Relaxed structures: Fm-3m LaMg3(110) on Pnma YAlO3(001)

1 cell of LaMg3(110) on 1 of YAlO3(001), with [1-10] along [100]; the film is strained by +0.5% and −1.5% in the plane and +0.6% along its normal. The learned potential PET-MAD placed the film on the substrate, for up to three pairs of terminations. DFT then relaxed up to 6 Å on each side of the interface, with the rest of the substrate held and the rest of the film rigid, and the same atoms of each slab alone.

The interface (14 Al, 5 La, 15 Mg, 42 O and 14 Y atoms), relaxed in r2SCAN+rVV10:
90
Lattice="5.3082 0 0 0 7.3587 0 0 0 43.2" pbc="T T F"
O 1.717 0.129 6.777
O 1.718 3.551 6.775
O 0.017 5.519 7.317
Y 2.765 1.843 7.612
Y 2.428 5.521 7.583
Al 0.158 3.725 7.739
Al 0.158 7.313 7.74
O 5.098 1.84 7.809
O 3.788 3.954 8.702
O 3.788 7.083 8.704
O 1.081 3.957 9.293
O 1.083 7.078 9.291
O 2.512 1.839 9.824
Y 5.016 5.519 10.17
Al 2.664 0.001 10.257
Y 0.253 1.84 10.311
Al 2.664 3.677 10.257
O 2.791 5.518 10.682
O 4.205 0.337 11.328
O 4.205 3.342 11.328
O 1.565 0.328 11.799
O 1.565 3.351 11.799
O 0.111 5.519 12.414
Al 0 0 12.843
Y 2.93 1.84 12.782
Al 0 3.679 12.843
Y 2.378 5.519 12.904
O 5.197 1.84 13.273
O 3.752 4.001 13.909
O 3.752 7.037 13.909
O 1.098 4.001 14.361
O 1.098 7.037 14.361
O 2.543 1.84 14.998
Al 2.654 0 15.427
Al 2.654 3.679 15.427
Y 5.032 5.519 15.366
Y 0.276 1.84 15.488
O 2.765 5.519 15.857
O 4.21 0.322 16.494
O 4.21 3.357 16.494
O 1.556 0.322 16.945
O 1.556 3.357 16.945
O 0.111 5.519 17.582
Al 0 0 18.011
Y 2.93 1.84 17.95
Al 0 3.679 18.011
Y 2.378 5.519 18.072
O 5.197 1.84 18.441
O 3.748 3.996 19.072
O 3.748 7.042 19.072
O 1.088 3.998 19.537
O 1.088 7.04 19.537
O 2.531 1.84 20.16
Y 5.031 5.519 20.548
Al 2.651 0.01 20.597
Y 0.264 1.84 20.65
Al 2.651 3.669 20.597
O 2.754 5.519 20.991
O 4.208 0.305 21.649
O 4.208 3.374 21.649
O 1.546 0.333 22.136
O 1.546 3.346 22.136
O 0.134 5.519 22.828
Al 5.277 0.034 23.167
Al 5.277 3.646 23.167
Y 2.446 5.519 23.218
Y 2.872 1.84 23.254
O 5.143 1.84 23.643
O 3.748 3.965 24.24
O 3.748 7.073 24.24
La 5.041 5.519 25.74
Mg 0.003 1.84 25.76
Mg 2.447 0.006 25.856
Mg 2.447 3.673 25.856
La 2.615 1.84 28.508
Mg 5.248 3.688 28.475
Mg 2.566 5.519 28.461
Mg 5.248 7.35 28.475
Mg 2.561 0 31.132
Mg 5.215 1.84 31.132
Mg 2.561 3.679 31.132
La 5.215 5.519 31.132
Mg 5.214 3.698 33.716
Mg 5.215 7.339 33.716
La 2.559 1.842 33.812
Mg 2.559 5.515 33.794
Mg 5.21 1.837 36.168
La 5.207 5.515 36.347
Mg 2.554 0.08 36.512
Mg 2.552 3.596 36.515

The strained slab of Fm-3m LaMg3(110) alone (5 La and 15 Mg atoms), relaxed in r2SCAN+rVV10:
20
Lattice="5.3082 0 0 0 7.3587 0 0 0 24" pbc="T T F"
Mg 2.466 0.06 6.55
Mg 2.466 3.61 6.547
La 5.121 5.514 6.713
Mg 5.122 1.835 6.936
La 2.47 1.836 9.29
Mg 2.471 5.515 9.322
Mg 5.125 3.683 9.398
Mg 5.125 7.347 9.397
Mg 5.129 1.837 12.01
Mg 2.475 3.676 12.01
La 5.129 5.516 12.01
Mg 2.475 7.356 12.01
Mg 5.128 3.695 14.594
Mg 5.129 7.336 14.594
La 2.474 1.839 14.691
Mg 2.474 5.512 14.672
Mg 5.125 1.834 17.046
La 5.121 5.512 17.225
Mg 2.469 0.076 17.39
Mg 2.467 3.593 17.393

The interface (14 Al, 5 La, 15 Mg, 42 O and 14 Y atoms), relaxed in r2SCAN+rVV10:
90
Lattice="5.3082 0 0 0 7.3587 0 0 0 43.2" pbc="T T F"
O 3.392 0.106 6.668
O 1.704 3.605 6.756
O 0.145 5.619 7.269
Y 2.457 5.644 7.596
Y 2.761 1.975 7.654
Al 0.192 3.791 7.74
Al 4.95 7.308 7.697
O 5.194 1.831 7.862
O 3.8 3.99 8.626
O 3.868 6.945 9.051
O 1.193 7.127 9.082
O 1.087 3.94 9.322
O 2.57 1.857 9.883
Y 0.251 1.824 10.31
Al 2.662 3.687 10.324
Y 5.096 5.529 10.258
Al 2.661 7.352 10.329
O 2.75 5.495 10.771
O 4.185 0.361 11.449
O 4.232 3.365 11.351
O 1.52 0.319 11.794
O 1.568 3.343 11.858
O 0.111 5.519 12.476
Y 2.93 1.84 12.844
Al 0 0 12.905
Al 0 3.679 12.905
Y 2.378 5.519 12.966
O 5.197 1.84 13.335
O 3.752 4.001 13.972
O 3.752 7.037 13.972
O 1.098 4.001 14.423
O 1.098 7.037 14.423
O 2.543 1.84 15.06
Y 5.032 5.519 15.428
Al 2.654 0 15.489
Al 2.654 3.679 15.489
Y 0.276 1.84 15.55
O 2.765 5.519 15.919
O 4.21 0.322 16.555
O 4.21 3.357 16.555
O 1.556 0.322 17.007
O 1.556 3.357 17.007
O 0.111 5.519 17.644
Y 2.93 1.84 18.012
Al 0 0 18.073
Al 0 3.679 18.073
Y 2.378 5.519 18.134
O 5.197 1.84 18.503
O 3.751 4.004 19.14
O 3.756 7.039 19.15
O 1.092 3.999 19.597
O 1.094 7.033 19.593
O 2.544 1.842 20.216
Y 5.032 5.514 20.611
Al 2.653 0.003 20.663
Y 0.269 1.833 20.71
Al 2.652 3.676 20.66
O 2.762 5.516 21.088
O 4.202 3.347 21.722
O 4.197 0.308 21.766
O 1.56 0.354 22.149
O 1.544 3.35 22.184
O 0.104 5.518 22.849
Al 0.062 0.031 23.223
Al 5.294 3.65 23.231
Y 2.908 1.872 23.252
Y 2.435 5.536 23.331
O 5.166 1.828 23.701
O 3.779 3.964 24.313
O 1.154 7.078 24.666
Mg 0.041 1.667 25.776
La 5.164 5.452 25.847
Mg 2.523 3.563 25.934
Mg 2.621 0.028 25.986
Mg 2.643 5.453 28.546
La 2.686 1.793 28.629
Mg 0.012 3.617 28.574
Mg 0.026 7.297 28.585
Mg 5.289 1.774 31.23
Mg 2.635 3.614 31.23
La 5.289 5.454 31.23
Mg 2.635 7.294 31.23
Mg 5.288 3.633 33.814
Mg 5.289 7.274 33.814
La 2.633 1.777 33.911
Mg 2.633 5.45 33.892
Mg 5.284 1.772 36.266
La 5.281 5.45 36.445
Mg 2.628 0.014 36.61
Mg 2.626 3.531 36.613
